Relaxed structures: Fm-3m Pt(100) on P-3m1 La2O3(01-11)

11 cells of Pt(100) on 3 of La2O3(01-11), with [001] along [2-1-10]; the film is strained by −0.3% and −3.5% in the plane and +3.0% along its normal. The learned potential PET-MAD placed the film on the substrate, for up to three pairs of terminations. DFT then relaxed up to 6 Å on each side of the interface, with the rest of the substrate held and the rest of the film rigid, and the same atoms of each slab alone.

The interface (La42O63Pt66), relaxed in r2SCAN+rVV10:
171
Lattice="3.9241 0 0 -1.9621 20.8888 0 0 0 44.8" pbc="T T F"
O 1.96 5.966 6.583
O -0.002 12.929 6.583
O 1.96 19.892 6.583
La -0.005 4.836 7.168
La 1.957 11.799 7.168
La -0.005 18.762 7.168
O 1.967 2.831 7.593
O 0.005 9.794 7.593
O 1.967 16.757 7.593
La -0.002 1.047 7.727
La 1.96 8.01 7.727
La -0.002 14.973 7.727
O 0 6.905 8.373
O 1.962 13.868 8.373
O 0 20.831 8.373
O 0.001 4.345 9.441
O 1.963 11.308 9.441
O 0.001 18.271 9.441
La 1.962 3.182 10.064
La 0 10.145 10.064
La 1.961 17.107 10.064
O -0.001 1.306 10.273
O 1.961 8.269 10.273
O -0.001 15.232 10.273
La 0 6.434 10.655
La 1.963 13.397 10.655
La 0.001 20.36 10.655
O 1.964 5.313 11.297
O 0.002 12.276 11.297
O 1.964 19.239 11.297
O 1.962 2.653 12.391
O 0 9.616 12.391
O 1.962 16.579 12.391
La 0 1.525 13.058
La 1.962 8.488 13.058
La 0 15.451 13.058
O 0 6.635 13.32
O 1.962 13.598 13.32
O 0 20.56 13.32
La 1.962 4.781 13.581
La 0 11.744 13.581
La 1.962 18.706 13.581
O 0 3.653 14.248
O 1.962 10.616 14.248
O 0 17.579 14.248
O 0 0.994 15.357
O 1.962 7.957 15.357
O 0 14.92 15.357
La 0 6.83 16.024
La 1.962 13.793 16.024
La 0 20.756 16.024
O 1.962 4.976 16.286
O 0 11.939 16.286
O 1.962 18.902 16.286
La 0 3.122 16.547
La 1.962 10.085 16.547
La 0 17.048 16.547
O 1.962 1.995 17.214
O 0 8.958 17.214
O 1.962 15.921 17.214
O 0 6.298 18.323
O 1.962 13.261 18.323
O 0 20.224 18.323
La 1.962 5.171 18.991
La 0 12.134 18.991
La 1.962 19.097 18.991
O 0 3.317 19.252
O 1.962 10.28 19.252
O 0 17.243 19.252
La 1.962 1.463 19.513
La 0 8.426 19.513
La 1.962 15.389 19.513
O 0 0.336 20.18
O 1.962 7.299 20.18
O 0 14.262 20.18
O 1.92 4.579 21.279
O 0.133 11.537 21.283
O 1.88 18.497 21.278
La -0.041 3.474 21.995
La 2.105 10.423 22.022
La -0.091 17.384 22.015
O 1.883 1.645 22.37
O 0.189 8.638 22.386
O 1.86 15.609 22.362
La 1.907 6.735 22.504
La 0.177 13.695 22.487
La 1.854 20.658 22.477
O -0.051 5.574 23.135
O 2.132 12.523 23.138
O -0.108 19.49 23.133
O -0.135 3.03 24.342
O 2.307 9.975 24.422
O -0.201 16.955 24.427
O 3.809 0.076 24.895
O 0.266 13.928 24.938
La 1.847 1.849 24.989
O 1.821 6.902 24.981
La 0.383 8.884 25.13
La 1.713 15.867 25.139
La -0.163 5.196 25.427
La 2.391 12.238 25.424
La -0.265 19.193 25.417
O 1.777 3.946 26.186
O 0.463 11.058 26.239
O 1.711 18.069 26.212
Pt 1.322 3.403 28.07
Pt 1.244 10.967 28.116
Pt 1.352 18.644 28.132
Pt 3.304 1.512 28.241
Pt 1.27 7.212 28.236
Pt -0.72 9.049 28.3
Pt 1.306 14.813 28.256
Pt -0.623 16.665 28.339
Pt -0.612 20.561 28.275
Pt 3.269 5.351 28.439
Pt -0.694 12.961 28.384
Pt 1.345 1.587 30.215
Pt 3.308 3.405 30.241
Pt -0.746 11.001 30.208
Pt -0.61 18.618 30.235
Pt 1.345 20.476 30.22
Pt 1.31 5.298 30.308
Pt 3.242 7.239 30.32
Pt 1.245 9.14 30.256
Pt 1.263 12.884 30.283
Pt -0.661 14.835 30.317
Pt 1.328 16.745 30.275
Pt 3.288 1.513 32.234
Pt -0.64 20.53 32.229
Pt 1.323 3.403 32.301
Pt 3.27 5.311 32.271
Pt 1.291 7.236 32.297
Pt -0.694 9.143 32.258
Pt 1.264 11.017 32.29
Pt -0.684 12.908 32.255
Pt 1.298 14.818 32.292
Pt -0.648 16.737 32.271
Pt 1.323 18.64 32.291
Pt 1.299 1.53 34.289
Pt 3.261 3.429 34.289
Pt 1.299 5.328 34.289
Pt -0.663 7.227 34.289
Pt 1.299 9.126 34.289
Pt -0.663 11.025 34.289
Pt 1.299 12.924 34.289
Pt -0.663 14.823 34.289
Pt 1.299 16.722 34.289
Pt -0.663 18.621 34.289
Pt 1.299 20.52 34.289
Pt 3.259 1.53 36.308
Pt 1.297 3.429 36.308
Pt 3.259 5.328 36.308
Pt 1.297 7.227 36.308
Pt -0.665 9.126 36.308
Pt 1.297 11.025 36.308
Pt -0.665 12.924 36.308
Pt 1.297 14.823 36.308
Pt -0.665 16.722 36.308
Pt 1.297 18.621 36.308
Pt -0.665 20.52 36.308
Pt 1.295 1.531 38.277
Pt 3.257 3.429 38.277
Pt 1.295 5.329 38.277
Pt -0.667 7.227 38.277
Pt 1.295 9.126 38.277
Pt -0.667 11.025 38.277
Pt 1.295 12.924 38.277
Pt -0.667 14.823 38.277
Pt 1.295 16.722 38.277
Pt -0.667 18.621 38.277
Pt 1.295 20.52 38.277

The strained slab of Fm-3m Pt(100) alone (Pt66), relaxed in r2SCAN+rVV10:
66
Lattice="3.9241 0 0 -1.9621 20.8888 0 0 0 23.04" pbc="T T F"
Pt 3.296 1.643 6.534
Pt 1.334 3.542 6.534
Pt 3.296 5.441 6.533
Pt 1.334 7.34 6.534
Pt -0.628 9.239 6.534
Pt 1.334 11.138 6.534
Pt -0.628 13.036 6.534
Pt 1.334 14.936 6.534
Pt -0.628 16.835 6.534
Pt 1.334 18.733 6.534
Pt -0.628 20.633 6.534
Pt 1.334 1.643 8.503
Pt 3.296 3.542 8.503
Pt 1.334 5.441 8.503
Pt -0.628 7.34 8.502
Pt 1.334 9.239 8.503
Pt -0.628 11.137 8.503
Pt 1.334 13.036 8.503
Pt -0.628 14.935 8.503
Pt 1.334 16.834 8.503
Pt -0.628 18.733 8.503
Pt 1.334 20.632 8.503
Pt 3.296 1.643 10.506
Pt 1.333 3.542 10.505
Pt 3.295 5.441 10.505
Pt 1.333 7.34 10.505
Pt -0.628 9.238 10.505
Pt 1.334 11.137 10.505
Pt -0.628 13.036 10.505
Pt 1.334 14.935 10.505
Pt -0.628 16.834 10.505
Pt 1.334 18.733 10.505
Pt -0.628 20.632 10.505
Pt 1.334 1.643 12.526
Pt 3.296 3.541 12.526
Pt 1.334 5.44 12.526
Pt -0.628 7.339 12.526
Pt 1.334 9.238 12.526
Pt -0.628 11.137 12.526
Pt 1.334 13.036 12.526
Pt -0.628 14.935 12.526
Pt 1.334 16.834 12.526
Pt -0.628 18.733 12.526
Pt 1.334 20.632 12.526
Pt 3.293 1.642 14.544
Pt 1.331 3.541 14.544
Pt 3.293 5.44 14.544
Pt 1.331 7.339 14.544
Pt -0.631 9.238 14.544
Pt 1.331 11.137 14.544
Pt -0.631 13.036 14.544
Pt 1.331 14.935 14.544
Pt -0.631 16.834 14.544
Pt 1.331 18.733 14.544
Pt -0.631 20.632 14.544
Pt 1.329 1.643 16.513
Pt 3.291 3.542 16.513
Pt 1.329 5.441 16.513
Pt -0.633 7.34 16.513
Pt 1.329 9.239 16.513
Pt -0.633 11.138 16.513
Pt 1.329 13.037 16.513
Pt -0.633 14.936 16.513
Pt 1.329 16.835 16.513
Pt -0.633 18.734 16.513
Pt 1.329 20.633 16.513
